Relaxed structures from a DFT study of Al-Ir divacancy in Al3Ir (P63/mmc)

They can include metastable forms and reference structures, such as a clean host or a free molecule. Learned potentials proposed many of the starting structures, and made any amorphous part.

A periodic cell (Al143Ir47), relaxed in r2SCAN:
190
Lattice="12.8153 -7.3989 0 0 14.7978 0 0 0 15.4911" pbc="T T T"
Al 2.147 -1.092 0.009
Al 10.76 -6.199 0.624
Al 4.334 -2.488 0.612
Al 8.524 -2.47 0.622
Al 6.349 1.2 0.624
Al 10.672 1.235 0.622
Al 4.167 4.865 0.65
Al 8.585 4.929 0.622
Al 12.774 4.911 0.613
Al 6.436 8.634 0.622
Al 2.147 8.708 0.638
Al 0.126 4.865 0.65
Al 2.147 1.479 0.758
Ir 12.733 -4.908 1.836
Ir 4.376 2.491 1.836
Ir 8.523 -4.913 1.926
Al 10.659 -3.676 1.896
Ir 6.377 -1.236 1.922
Ir 10.644 -1.197 1.939
Al 0.221 -0.049 1.929
Al 4.072 -0.049 1.929
Al 8.5 0.016 1.941
Ir 8.586 2.486 1.926
Al 6.449 3.723 1.896
Ir 2.147 6.149 1.924
Ir 6.464 6.202 1.939
Ir 10.732 6.163 1.922
Al 0.018 7.383 1.929
Al 4.276 7.383 1.929
Al 8.608 7.415 1.941
Ir 0.023 9.853 1.915
Ir 4.27 9.853 1.915
Al 2.147 11.331 1.934
Al 10.726 3.706 2.012
Al 6.382 11.105 2.011
Al 2.147 3.587 2.427
Al 10.816 -6.192 3.244
Al 6.292 1.207 3.244
Al 10.675 1.215 3.247
Al 6.433 8.614 3.247
Al 2.147 8.738 3.236
Al 8.569 -2.483 3.253
Al 0.004 4.881 3.295
Al 4.289 4.881 3.295
Al 8.539 4.916 3.253
Al 4.115 -2.326 3.39
Al 0.178 12.472 3.39
Al 2.147 -0.329 3.755
Al 0.353 2.258 4.276
Al 3.94 2.259 4.277
Al 6.429 -1.297 4.487
Al 10.714 -1.245 4.499
Al 8.494 2.404 4.473
Al 12.77 2.5 4.481
Al 10.68 6.102 4.487
Al 2.146 6.239 4.454
Al 6.395 6.154 4.499
Al 8.615 9.803 4.473
Al 4.339 9.899 4.481
Al 2.146 3.733 5.489
Al 2.147 11.253 5.485
Al 10.788 -3.775 5.719
Al 4.251 -0.094 5.676
Al 6.321 3.624 5.719
Al 0.042 14.704 5.675
Ir 8.63 -2.539 5.797
Al 8.545 -0.071 5.814
Ir 6.413 1.148 5.798
Ir 10.648 1.182 5.795
Al 10.609 3.633 5.837
Ir 8.479 4.86 5.797
Ir 0.002 5.008 5.837
Ir 4.291 5.007 5.837
Al 8.563 7.328 5.814
Al 0.025 7.449 5.828
Al 4.268 7.449 5.828
Ir 10.695 8.547 5.798
Ir 6.46 8.58 5.795
Ir 2.147 8.727 5.781
Al 6.5 11.031 5.837
Ir 2.147 1.196 5.861
Ir 12.696 4.845 5.892
Ir 4.413 12.244 5.892
Al 2.147 13.518 6.947
Al 0.085 2.445 7.005
Al 4.208 2.445 7.006
Al 6.387 -1.264 7.123
Al 10.709 -1.28 7.116
Al 8.494 2.42 7.109
Al 2.147 6.077 7.092
Al 6.399 6.119 7.116
Al 10.721 6.135 7.123
Al 8.614 9.819 7.109
Al 0.079 9.915 7.113
Al 4.214 9.915 7.113
Al 10.75 -6.183 8.337
Al 8.554 -2.494 8.348
Al 6.358 1.215 8.337
Al 10.707 1.226 8.336
Al 8.555 4.904 8.348
Al 2.147 8.587 8.338
Al 6.402 8.625 8.336
Al 2.146 1.166 8.356
Al 0.013 4.882 8.355
Al 4.28 4.882 8.355
Al 0.039 12.335 8.384
Al 4.254 12.335 8.384
Al 10.687 -3.723 9.672
Ir 10.686 -1.257 9.684
Ir 6.42 -1.245 9.685
Al 4.275 -0.025 9.68
Al 8.556 -0.011 9.655
Ir 0.003 2.439 9.658
Ir 4.29 2.439 9.658
Ir 8.562 2.455 9.675
Al 2.147 3.654 9.658
Al 6.422 3.676 9.671
Al 10.704 3.685 9.682
Ir 2.147 6.13 9.674
Ir 6.422 6.142 9.684
Ir 10.688 6.154 9.685
Al 0.011 7.366 9.669
Al 4.282 7.366 9.669
Al 8.552 7.388 9.655
Ir 0.016 9.83 9.687
Ir 4.277 9.83 9.687
Ir 8.547 9.853 9.675
Al 2.147 11.067 9.67
Al 6.404 11.084 9.682
Ir 2.147 13.532 9.7
Al 0.018 14.773 9.68
Al 8.552 -2.475 10.992
Al 2.147 1.164 11.002
Al 6.424 1.204 10.98
Al 10.704 1.214 10.988
Al 0.012 4.904 10.989
Al 4.281 4.904 10.989
Al 8.556 4.923 10.992
Al 2.147 8.612 10.993
Al 6.405 8.612 10.988
Al 10.685 8.603 10.98
Al 0.046 12.328 10.999
Al 4.247 12.328 10.998
Al 6.389 -1.254 12.235
Al 10.691 -1.248 12.244
Al 0.03 2.414 12.217
Al 4.263 2.414 12.217
Al 8.546 2.436 12.232
Al 2.147 6.143 12.236
Al 10.72 6.144 12.235
Al 6.417 6.151 12.244
Al 8.562 9.835 12.232
Al 0.04 9.883 12.242
Al 4.253 9.883 12.242
Al 2.147 13.533 12.407
Al 10.712 -3.725 13.529
Ir 6.394 1.196 13.54
Ir 10.67 1.2 13.549
Al 6.396 3.674 13.529
Al 10.651 3.658 13.546
Ir 0.018 4.941 13.541
Ir 4.276 4.941 13.541
Ir 12.75 4.877 13.514
Al 0.013 7.405 13.535
Al 4.28 7.405 13.535
Ir 6.438 8.598 13.549
Ir 10.714 8.594 13.54
Al 6.457 11.057 13.545
Ir 4.358 12.276 13.514
Ir 8.579 -2.5 13.552
Al 8.546 -0.034 13.55
Ir 2.147 1.258 13.554
Al 2.147 3.706 13.571
Ir 8.53 4.899 13.553
Al 8.563 7.365 13.55
Ir 2.147 8.66 13.562
Al 4.238 -0.055 13.66
Al 2.147 11.163 13.722
Al 0.056 14.743 13.66
Al 0.014 2.461 14.825
Al 4.279 2.461 14.825
Al 8.595 -4.961 14.875
Al 6.425 -1.26 14.856
Al 10.727 -1.268 14.889
Al 8.513 2.438 14.875
Al 12.798 2.454 14.862
Al 6.381 6.131 14.889
Al 10.684 6.139 14.856
Al 2.146 6.213 14.878
Al 4.311 9.853 14.862

A periodic cell (Al143Ir47), relaxed in r2SCAN:
190
Lattice="12.8153 -7.3989 0 0 14.7978 0 0 0 15.4911" pbc="T T T"
Al 12.639 -2.538 0.611
Al 4.266 -2.434 0.627
Al 6.46 1.186 0.628
Al 2.075 1.396 0.642
Al 4.287 4.898 0.585
Al 8.544 4.874 0.625
Al 12.794 4.95 0.631
Al 6.314 8.615 0.645
Al 10.594 8.674 0.631
Al 2.116 8.757 0.589
Al 10.699 1.169 0.694
Al 8.508 -2.438 0.817
Ir 10.757 -1.198 1.808
Al 12.757 -7.345 1.934
Ir 12.766 -4.879 1.93
Ir 2.068 -1.182 1.938
Ir 6.255 -1.176 1.862
Al 4.179 0.094 1.898
Ir 8.497 2.473 1.916
Ir 4.166 2.561 1.941
Al 6.368 3.67 1.943
Ir 6.316 6.127 1.94
Ir 10.65 6.115 1.938
Al 0.276 7.25 1.942
Al 3.991 7.276 1.938
Al 8.476 7.318 1.917
Ir 8.468 9.73 1.869
Ir 0.053 9.873 1.937
Ir 4.241 9.864 1.933
Al 10.687 3.616 1.989
Al 2.035 4.085 1.996
Al 2.143 11.165 1.961
Al 6.428 -3.669 2.05
Al 10.527 -3.71 2.12
Al 8.517 -0.051 2.205
Al 2.104 1.359 3.239
Al 6.341 8.604 3.243
Al 4.291 -2.377 3.269
Al 6.401 1.201 3.269
Al 4.274 4.919 3.326
Al 8.535 4.898 3.257
Al 12.799 4.97 3.253
Al 2.105 8.726 3.313
Al 10.594 8.658 3.274
Al 12.456 -2.42 3.409
Al 10.793 0.951 3.353
Al 9.627 -1.813 3.885
Al 1.989 6.139 4.023
Al 6.667 -1.341 4.348
Al 8.484 -4.678 4.357
Al 8.631 2.419 4.446
Al 12.8 -4.905 4.486
Al 2.126 -1.169 4.484
Al 4.32 2.46 4.503
Al 12.761 2.513 4.502
Al 6.416 6.159 4.503
Al 10.667 6.206 4.498
Al 4.252 9.916 4.492
Al 10.7 -3.636 5.597
Al 8.632 0 5.576
Al 12.777 -0.049 5.603
Al 2.21 3.727 5.733
Al 4.177 7.349 5.661
Ir 10.686 -6.145 5.816
Al 4.332 -0.019 5.757
Al 0.017 0.061 5.83
Ir 2.19 1.247 5.799
Ir 6.447 1.243 5.811
Al 6.496 3.692 5.815
Al 10.684 3.777 5.845
Ir 8.569 5.018 5.803
Ir 12.81 5.011 5.804
Al 8.509 7.494 5.76
Ir 6.303 8.602 5.801
Al 2.09 11.124 5.812
Al 6.34 11.082 5.833
Ir 4.207 12.329 5.815
Ir 8.462 -2.517 5.921
Ir 10.727 1.354 5.854
Ir 0.094 4.888 5.888
Ir 4.386 4.88 5.872
Ir 2.09 8.681 5.859
Al 10.69 -1.232 6.909
Al 2.111 6.18 6.992
Al 8.583 -4.881 7.069
Al 12.809 -4.851 7.116
Al 2.157 -1.214 7.118
Al 6.46 -1.205 7.056
Al 8.578 2.418 7.103
Al 12.811 2.418 7.129
Al 4.297 2.477 7.123
Al 6.373 6.198 7.12
Al 10.658 6.228 7.122
Al 4.223 9.822 7.116
Al 4.301 -2.463 8.345
Al 2.126 1.256 8.349
Al 8.527 4.937 8.346
Al 12.806 4.938 8.349
Al 6.42 8.666 8.34
Al 10.683 -6.125 8.36
Al 8.577 -2.428 8.388
Al 12.802 -2.399 8.366
Al 6.415 1.229 8.355
Al 10.685 1.188 8.362
Al 4.241 4.957 8.368
Al 2.118 8.601 8.374
Al 12.809 -7.395 9.68
Ir 8.555 -4.923 9.686
Al 6.42 -3.682 9.67
Al 10.69 -3.675 9.673
Ir 6.399 -1.212 9.679
Ir 10.677 -1.209 9.66
Al 4.258 0.003 9.67
Al 8.537 0.015 9.677
Al 12.812 0.014 9.692
Ir -0.001 2.467 9.688
Ir 4.253 2.468 9.686
Ir 8.523 2.481 9.683
Ir 12.807 2.479 9.7
Al 2.124 3.717 9.669
Al 6.384 3.715 9.678
Al 10.665 3.705 9.666
Ir 2.136 6.185 9.705
Ir 6.408 6.182 9.689
Ir 10.671 6.175 9.683
Al 4.273 7.413 9.672
Al 8.542 7.413 9.672
Ir 4.28 9.876 9.682
Al 2.135 11.096 9.674
Ir 2.125 13.565 9.688
Al 10.682 -6.148 10.996
Al 8.542 -2.453 11.013
Al 2.128 1.245 10.998
Al 6.381 1.25 10.993
Al 10.674 1.256 10.998
Al 12.802 4.928 10.997
Al 0.036 4.957 10.988
Al 4.227 4.965 10.992
Al 8.521 4.955 10.995
Al 2.128 8.603 10.998
Al 6.392 8.64 10.989
Al 4.261 12.327 10.987
Al 2.124 -1.223 12.246
Al 6.386 -1.218 12.231
Al 10.717 -1.219 12.217
Al 0.012 2.513 12.24
Al 4.237 2.514 12.245
Al 8.534 2.473 12.237
Al 6.352 6.182 12.246
Al 10.663 6.18 12.241
Al 4.234 9.837 12.24
Al 8.523 9.861 12.241
Al 0.011 9.843 12.252
Al 2.123 6.174 12.397
Al 12.799 -7.37 13.538
Ir 12.748 -2.493 13.511
Ir 4.247 -2.436 13.542
Al 4.26 0.026 13.546
Al 8.54 -0.006 13.537
Ir 6.415 1.232 13.548
Al 10.679 3.706 13.54
Ir 4.322 4.902 13.509
Ir 6.348 8.623 13.55
Ir 2.111 8.701 13.521
Al 6.367 11.099 13.526
Al 10.627 -3.706 13.553
Ir 8.499 -2.47 13.57
Ir 10.686 1.232 13.559
Ir 2.12 1.28 13.566
Al 6.432 3.69 13.554
Ir 8.551 4.938 13.558
Ir 12.796 4.969 13.559
Al 8.506 7.408 13.559
Ir 10.647 8.628 13.55
Al 2.113 11.141 13.571
Al 2.125 3.768 13.691
Al 0.023 7.375 13.685
Al 4.197 7.372 13.693
Al 10.597 -1.252 14.826
Al 12.739 -4.934 14.861
Al 6.416 -1.255 14.853
Al 2.115 -1.153 14.895
Al 8.583 2.425 14.876
Al 4.3 2.454 14.878
Al 12.77 2.492 14.88
Al 6.407 6.152 14.878
Al 10.66 6.183 14.877
Al 4.26 9.911 14.866
Al 8.457 9.906 14.874
Al 2.064 6.181 15.453

A periodic cell (Al143Ir47), relaxed in r2SCAN:
190
Lattice="12.8153 -7.3989 0 0 14.7978 0 0 0 15.4911" pbc="T T T"
Al 10.747 -6.176 0.621
Al 8.53 -2.456 0.615
Al 4.25 -2.407 0.599
Al 6.343 1.223 0.621
Al 10.681 1.229 0.623
Al 0.033 4.885 0.62
Al 4.241 4.885 0.62
Al 8.559 4.943 0.615
Al 2.137 8.608 0.613
Al 6.408 8.628 0.623
Al 0.025 12.391 0.599
Al 2.137 1.229 0.86
Ir 8.505 -4.907 1.935
Ir 12.722 -4.88 1.902
Al 10.627 -3.672 1.927
Ir 6.362 -1.201 1.926
Ir 10.641 -1.215 1.925
Al 8.52 0.025 1.925
Al 12.811 -0.04 1.915
Ir 4.368 2.519 1.902
Ir 8.585 2.492 1.935
Al 6.462 3.727 1.927
Al 10.718 3.714 1.91
Ir 2.137 6.106 1.944
Ir 6.449 6.183 1.925
Ir 10.727 6.198 1.926
Al 4.278 7.358 1.915
Al 8.569 7.424 1.925
Ir 0.004 9.812 1.923
Ir 4.271 9.812 1.923
Al 2.137 11.028 1.926
Al 6.372 11.113 1.91
Ir 2.137 13.444 1.902
Al 0.111 0.054 2.14
Al 4.163 0.054 2.14
Al 2.137 3.582 2.14
Al 10.689 -6.154 3.239
Al 12.789 -2.469 3.236
Al 6.401 1.245 3.239
Al 4.301 4.93 3.236
Al 0.029 12.313 3.202
Al 4.246 12.312 3.201
Al 8.499 -2.45 3.255
Al 10.709 1.251 3.264
Al 8.591 4.949 3.255
Al 2.137 8.563 3.255
Al 6.38 8.65 3.265
Al 8.582 -4.942 4.49
Al 12.789 -4.912 4.469
Al 6.338 -1.226 4.487
Al 10.665 -1.249 4.487
Al 4.301 2.487 4.469
Al 8.508 2.457 4.49
Al 2.137 6.091 4.508
Al 6.425 6.15 4.487
Al 10.752 6.173 4.488
Al 0.115 9.915 4.514
Al 4.16 9.915 4.514
Al 2.138 13.422 4.562
Al 2.137 1.229 5.224
Ir 12.713 4.866 5.708
Ir 4.377 12.265 5.708
Ir 10.709 -6.173 5.803
Ir 8.568 -2.497 5.806
Ir 12.795 -2.416 5.777
Al 8.496 -0.03 5.791
Al 12.809 0.034 5.787
Ir 6.381 1.225 5.803
Ir 10.622 1.188 5.808
Al 10.642 3.647 5.759
Ir 8.522 4.902 5.806
Ir 4.296 4.983 5.777
Al 4.28 7.433 5.787
Al 8.593 7.369 5.792
Ir 2.137 8.643 5.803
Ir 6.468 8.587 5.808
Al 6.448 11.046 5.76
Al 10.718 -3.716 5.88
Al 6.372 3.683 5.88
Al 4.222 -0.069 5.969
Al 2.138 3.701 6.039
Al 0.052 14.729 5.969
Al 2.137 11.232 6.262
Al 6.381 -1.281 7.127
Al 10.668 -1.222 7.114
Al 8.55 2.453 7.127
Al 10.708 6.117 7.127
Al 2.138 6.172 7.124
Al 6.421 6.177 7.114
Al 8.539 9.852 7.127
Al 0.164 2.326 7.249
Al 4.11 2.326 7.249
Al 0.004 9.919 7.167
Al 4.271 9.919 7.167
Al 2.136 0.19 7.708
Al 3.98 -2.268 8.164
Al 0.295 12.529 8.164
Al 12.765 -2.505 8.338
Al 4.325 4.894 8.338
Al 2.137 8.589 8.343
Al 10.684 -6.135 8.358
Al 8.525 -2.452 8.361
Al 10.708 1.23 8.368
Al 6.406 1.264 8.358
Al 8.565 4.947 8.361
Al 6.381 8.629 8.368
Al 2.137 3.497 9.183
Al 2.138 11.058 9.359
Al 0.03 0.063 9.549
Al 4.244 0.064 9.548
Al 10.77 3.743 9.6
Al 6.319 11.142 9.6
Ir 8.48 -4.886 9.676
Ir 12.695 -4.88 9.749
Al 10.615 -3.658 9.717
Ir 6.404 -1.184 9.671
Ir 10.634 -1.205 9.666
Al 8.532 0.044 9.675
Ir 12.808 2.366 9.71
Ir 4.395 2.52 9.75
Ir 8.611 2.513 9.676
Al 6.475 3.741 9.718
Ir 2.137 6.061 9.652
Ir 6.455 6.194 9.666
Ir 10.685 6.214 9.671
Al 0.014 7.326 9.704
Al 4.261 7.325 9.704
Al 8.557 7.443 9.675
Ir 4.282 9.764 9.71
Ir 2.137 13.557 9.756
Al 2.137 1.29 10.803
Al 0.078 12.319 10.891
Al 4.196 12.319 10.891
Al 10.706 -6.16 10.992
Al 8.49 -2.441 10.99
Al 6.384 1.239 10.992
Al 10.692 1.248 10.989
Al 0.109 4.84 10.97
Al 4.166 4.84 10.97
Al 8.6 4.958 10.99
Al 6.398 8.647 10.989
Al 2.137 8.704 10.971
Al 8.546 -4.926 12.227
Al 10.716 -1.26 12.205
Al 2.137 -1.176 12.237
Al 6.346 -1.241 12.211
Al 8.543 2.473 12.226
Al 12.81 2.486 12.231
Al 6.374 6.139 12.205
Al 2.137 6.198 12.209
Al 10.744 6.158 12.211
Al 4.28 9.886 12.231
Al 0.023 2.432 12.253
Al 4.252 2.432 12.253
Ir 4.287 -2.464 13.527
Al 8.549 -0.015 13.519
Al 2.137 3.706 13.522
Ir 12.803 4.934 13.527
Al 0.002 7.41 13.549
Al 4.273 7.41 13.549
Al 8.54 7.383 13.519
Ir 2.137 8.645 13.546
Al 2.137 11.123 13.517
Al 6.418 -3.702 13.55
Al 10.701 -3.713 13.561
Ir 8.557 -2.481 13.552
Al 0.008 0 13.561
Al 4.266 0 13.561
Ir 2.137 1.242 13.574
Ir 6.411 1.217 13.553
Ir 10.676 1.233 13.555
Al 6.389 3.686 13.561
Al 10.672 3.697 13.55
Ir 0.01 4.945 13.551
Ir 4.264 4.945 13.551
Ir 8.533 4.918 13.552
Ir 6.413 8.632 13.555
Ir 10.679 8.616 13.553
Al 2.137 -1.183 14.869
Al 6.415 -1.225 14.855
Al 10.69 -1.236 14.859
Al 0.062 2.443 14.876
Al 4.213 2.443 14.876
Al 8.531 2.445 14.872
Al 2.137 6.148 14.861
Al 6.4 6.163 14.86
Al 10.675 6.174 14.855
Al 8.559 9.844 14.872
Al 0.007 9.882 14.867
Al 4.267 9.882 14.867

A periodic cell (Al143Ir47), relaxed in r2SCAN:
190
Lattice="12.8153 -7.3989 0 0 14.7978 0 0 0 15.4911" pbc="T T T"
Al 4.233 4.885 0.517
Al 2.099 8.561 0.519
Al 8.534 -2.511 0.62
Al 4.223 -2.422 0.62
Al 10.719 1.146 0.62
Al 6.403 1.22 0.61
Al 0.041 4.889 0.599
Al 8.58 4.958 0.609
Al 12.801 4.974 0.619
Al 6.483 8.629 0.581
Al 2.104 1.298 0.7
Al 10.671 8.621 0.77
Al 4.345 7.428 1.566
Al 2.181 6.142 1.715
Ir 0.028 2.497 1.792
Ir 10.637 -1.271 1.932
Ir 6.342 -1.206 1.931
Al 8.522 -0.045 1.937
Ir 8.567 2.405 1.935
Ir 4.389 2.51 1.885
Al 10.7 3.612 1.895
Al 6.483 3.716 1.889
Ir 10.652 6.026 1.866
Ir 0.008 9.789 1.942
Ir 8.419 9.897 1.864
Al 2.092 11.097 1.913
Al 6.341 11.127 1.913
Ir 2.103 13.559 1.933
Al 10.617 -3.769 2.041
Al 4.197 0.064 1.998
Ir 6.486 6.168 1.952
Ir 4.223 9.914 1.961
Al 12.806 -0.1 2.062
Al 8.623 7.439 2.069
Al 12.72 7.379 2.096
Al 2.183 3.64 2.255
Al 4.252 -2.455 3.248
Al 6.401 1.251 3.243
Al 4.357 4.95 3.233
Al 2.179 8.637 3.235
Al 6.36 8.625 3.218
Al 8.551 -2.532 3.273
Al 10.673 1.219 3.252
Al 8.593 4.922 3.254
Al 12.786 4.947 3.269
Al 12.678 -2.847 3.428
Al 1.729 1.248 3.438
Al 11.603 -5.645 3.78
Al 4.191 2.409 4.421
Al 2.016 6.109 4.385
Al 10.684 6.386 4.376
Al 8.687 9.717 4.379
Al 2.162 -1.222 4.486
Al 6.438 -1.238 4.484
Al 10.706 -1.232 4.483
Al 8.544 2.459 4.491
Al 6.436 6.166 4.488
Al 0.022 9.893 4.489
Al 4.274 9.885 4.498
Al 0.028 0.085 5.534
Al 2.017 3.641 5.453
Al 10.754 -3.72 5.565
Al 4.212 7.377 5.732
Ir 4.334 -2.489 5.804
Ir 8.564 -2.461 5.817
Al 4.339 -0.029 5.832
Al 8.592 -0.004 5.823
Ir 6.465 1.203 5.801
Ir 10.692 1.295 5.798
Al 6.353 3.664 5.768
Al 10.671 3.771 5.757
Ir 4.234 4.92 5.792
Ir 8.478 4.89 5.81
Al 0.014 7.473 5.808
Ir 6.348 8.587 5.792
Ir 2.145 8.708 5.807
Al 6.465 11.05 5.761
Al 2.157 11.147 5.829
Ir 0.016 12.358 5.814
Ir 2.253 1.184 5.875
Ir -0.001 5.059 5.89
Al 8.489 7.356 5.853
Ir 10.578 8.582 5.918
Al 0.007 2.468 6.905
Al 8.608 -4.909 7.076
Al 6.439 -1.27 7.117
Al 10.71 -1.292 7.114
Al 2.091 -1.172 7.118
Al 4.198 2.498 7.078
Al 8.537 2.487 7.117
Al 12.805 2.507 7.115
Al 2.118 6.091 7.086
Al 6.36 6.14 7.109
Al 10.736 6.212 7.072
Al 4.288 9.849 7.117
Al 6.377 1.235 8.341
Al 10.672 1.223 8.345
Al 8.563 4.96 8.349
Al 2.136 8.609 8.344
Al 6.438 8.63 8.336
Al 10.72 -6.14 8.389
Al 8.562 -2.479 8.366
Al 2.1 1.269 8.366
Al 0.002 4.873 8.377
Al 4.251 4.925 8.351
Al 12.807 4.943 8.365
Al 4.254 12.332 8.355
Ir 0.01 2.457 9.65
Ir 8.547 -4.921 9.684
Al 10.696 -3.695 9.692
Ir 6.402 -1.239 9.674
Ir 10.666 -1.225 9.679
Al 4.26 -0.013 9.675
Al 8.529 0.002 9.672
Al 12.814 -0.013 9.657
Ir 4.266 2.459 9.665
Ir 8.528 2.465 9.681
Ir 12.797 2.455 9.668
Al 2.135 3.698 9.677
Al 6.395 3.707 9.664
Al 10.664 3.695 9.681
Ir 2.144 6.163 9.706
Ir 6.41 6.175 9.665
Ir 10.686 6.157 9.677
Al 4.274 7.398 9.674
Al 8.557 7.407 9.672
Ir 4.277 9.859 9.678
Al 2.129 11.071 9.683
Al 6.407 11.096 9.669
Ir 2.128 13.542 9.689
Al 0.002 14.791 9.667
Al 10.69 -6.166 11.016
Al 8.554 -2.463 11.002
Al 2.139 1.227 10.995
Al 6.393 1.239 10.99
Al 10.688 1.219 10.992
Al 8.494 4.945 10.999
Al 12.813 4.912 11.002
Al 0.071 4.984 11.006
Al 4.219 4.951 10.986
Al 2.125 8.565 10.988
Al 6.393 8.623 10.98
Al 4.27 12.275 11.011
Al 2.14 -1.224 12.242
Al 6.402 -1.238 12.234
Al 10.738 -1.231 12.242
Al 8.566 2.447 12.236
Al 0.048 2.52 12.211
Al 4.233 2.511 12.228
Al 10.665 6.145 12.229
Al 0.026 9.801 12.24
Al 8.501 9.84 12.231
Al 6.273 6.207 12.255
Al 4.243 9.715 12.267
Al 2.191 6.189 12.498
Al 12.804 -7.368 13.529
Al 10.625 -3.743 13.513
Ir 8.501 -2.5 13.546
Ir 12.715 -2.531 13.512
Al 4.276 0.035 13.535
Al 8.577 -0.035 13.55
Ir 6.454 1.198 13.539
Al 6.461 3.661 13.525
Al 10.717 3.676 13.545
Ir 4.351 4.839 13.494
Ir 8.588 4.888 13.538
Al 8.5 7.357 13.54
Ir 6.361 8.597 13.536
Ir 2.107 8.74 13.502
Al 6.362 11.07 13.543
Al 2.145 11.158 13.549
Ir 0.003 12.371 13.548
Ir 4.272 -2.409 13.557
Ir 10.726 1.194 13.559
Ir 2.133 1.274 13.557
Ir 10.629 8.596 13.563
Al 0.094 7.325 13.748
Al 2.12 3.8 13.752
Al 4.096 7.287 14.095
Al 12.752 -4.953 14.814
Al 4.285 2.445 14.845
Al 10.68 6.193 14.844
Al 8.563 9.833 14.845
Al 10.687 -1.315 14.868
Al 2.114 -1.156 14.879
Al 6.4 -1.246 14.865
Al 8.582 2.442 14.879
Al 6.416 6.124 14.879
Al 0.015 9.885 14.867
Al 4.256 9.875 14.897
